Relaxed surfaces of Mn2BBe (Amm2)

Miller indices refer to the conventional cell with roughly a = 3.1 Å, b = 2.9 Å, c = 8.0 Å. A slab's termination, or an adsorbate's site, needn't be the most stable one. Unless it was free, the lattice is the bulk crystal's, which may come from another functional.

A (111) slab (6 B, 6 Be and 12 Mn atoms, net moment 30.7 μB), relaxed in r2SCAN with the first 8 atoms held:
24
Lattice="4.2601 0 0 -1.0486 4.1656 0 0 0 25.3783" pbc="T T F"
B 3.227 2.957 11.286
Mn -0.01 1 11.424
Mn 1.062 3.485 11.867
Be 2.135 1.54 12.019
B 3.227 0.673 13.359
Mn 3.202 2.881 13.497
Mn 1.062 1.2 13.94
Be 1.086 3.421 14.092
B 0.055 3.354 7.24
Mn 1.032 1.312 7.32
Mn 2.129 3.812 7.688
Be 3.225 1.911 7.806
B 0.012 1.079 9.235
Mn -0.011 3.278 9.378
Mn 2.139 1.622 9.776
Be 2.131 3.829 9.951
B 2.189 2.548 15.407
Mn 3.201 0.587 15.572
Mn 0.018 3.095 16.033
Be 1.086 1.141 16.159
B 2.175 0.274 17.508
Mn 2.215 2.502 17.576
Mn 0.007 0.773 18.095
Be 0.176 3.022 18.366

A (010) slab (8 B, 8 Be and 16 Mn atoms, net moment 42 μB), relaxed in r2SCAN:
32
Lattice="3.085 0 0 0 7.9787 0 0 0 24.7417" pbc="T T F"
Be 1.542 3.603 7.022
Mn 0 6.678 7.129
Mn 1.542 1.145 7.184
B 0 4.584 7.485
B 0 0.578 8.64
Mn 0 2.835 8.574
Be 1.542 7.368 8.631
Mn 1.542 5.105 8.73
Mn 1.542 1.097 10.112
Be 1.542 3.362 10.14
Mn 0 6.803 10.134
B 0 4.533 10.178
B 0 0.566 11.62
Mn 0 2.797 11.642
Mn 1.542 5.08 11.642
Be 1.542 7.373 11.618
Mn 1.542 1.09 13.099
Be 1.542 3.384 13.123
B 0 4.555 13.122
Mn 0 6.786 13.099
B 0 0.544 14.564
Mn 0 2.814 14.608
Mn 1.542 5.087 14.63
Be 1.542 7.352 14.602
Mn 1.542 1.116 16.012
Be 1.542 3.378 16.111
B 0 4.568 16.101
Mn 0 6.824 16.168
B 0 0.595 17.256
Mn 0 2.689 17.613
Mn 1.542 5.135 17.558
Be 1.542 7.592 17.72

A (100) slab (4 B, 4 Be and 8 Mn atoms, net moment 20 μB), relaxed in r2SCAN with the first 8 atoms held:
16
Lattice="2.9891 0 0 -1.4945 3.9894 0 0 0 25.0775" pbc="T T F"
Be 1.495 0.59 10.225
Mn 1.495 2.88 10.225
Mn 0 1.176 11.767
B 0 3.413 11.767
Be 1.495 0.59 13.31
Mn 1.495 2.88 13.31
Mn 0 1.176 14.852
B 0 3.413 14.852
Be 1.495 0.539 7.051
Mn 1.495 2.791 7.275
Mn 0 1.136 8.675
B 0 3.406 8.683
Be 1.495 0.621 16.374
Mn 1.495 2.892 16.436
B 0 3.44 17.813
Mn 0 1.106 18.013
